Relaxed structures: PdGeS

In PdGeS, a fraction x of the S atoms was replaced by Se. Every composition used one cell of 12 atoms with 4 of these sites, and the atoms and the lattice relaxed.

PdGeS (Pca21), relaxed in r2SCAN (VASP):
{"group": "Pca2_1", "cell": {"a": 5.907, "b": 5.969, "c": 5.873}, "sites": [["Ge", "4a", 0.1091, 0.367, 0.3906], ["Pd", "4a", 0.0039, 0.2493, 0.0002], ["S", "4a", 0.1152, 0.8617, 0.1118]]}

Pd4Ge4SeS3 (P1), relaxed in PBEsol (VASP):
12
Lattice="0.0254 -5.8999 -0.0266 0.0253 0.0268 5.9447 -5.8688 0.0253 -0.025" pbc="T T T"
S -3.574 -5.194 0.775
S -0.644 -3.639 0.811
Pd -5.827 -5.863 1.441
Pd -2.914 -2.922 1.432
Ge -5.194 -2.257 2.15
Ge -2.283 -0.636 2.178
Ge -5.135 -5.159 3.668
Ge -2.248 -3.575 3.729
Pd -2.928 -5.849 4.436
Pd -5.823 -2.948 4.44
S -3.58 -2.236 5.097
Se -0.666 -0.684 5.15

Pd2Ge2SeS (P21), relaxed in PBEsol (VASP):
{"group": "P2_1", "cell": {"a": 5.94, "b": 5.91, "c": 5.99, "beta": 90.97}, "sites": [["Ge", "2a", 0.1109, 0.8879, 0.6323], ["Ge", "2a", 0.3815, 0.3837, 0.6246], ["Pd", "2a", 0.0077, 0.4975, 0.7529], ["Pd", "2a", 0.4989, 0.0049, 0.7462], ["S", "2a", 0.116, 0.6145, 0.1411], ["Se", "2a", 0.3797, 0.1167, 0.1325]]}

Pd4Ge4Se3S (P1), relaxed in PBEsol (VASP):
12
Lattice="0.0227 -5.9818 -0.0235 -0.0223 0.0237 6.0291 -5.9508 0.0226 0.0221" pbc="T T T"
Se -3.66 -5.256 0.8
Se -0.69 -3.701 0.811
Pd -2.994 -2.916 1.503
Pd -0.022 -0.04 1.54
Ge -5.239 -2.257 2.27
Ge -2.286 -0.685 2.271
Ge -5.249 -5.237 3.77
Ge -2.321 -3.627 3.804
Pd -2.998 -5.943 4.487
Pd -5.933 -2.986 4.514
S -3.665 -2.263 5.182
Se -0.708 -0.703 5.215

PdGeSe (Pca21), relaxed in PBEsol (VASP):
{"group": "Pca2_1", "cell": {"a": 6.022, "b": 6.068, "c": 5.99}, "sites": [["Ge", "4a", 0.1176, 0.3749, 0.3826], ["Pd", "4a", 0.0079, 0.2554, 0.0027], ["Se", "4a", 0.1197, 0.8636, 0.1173]]}
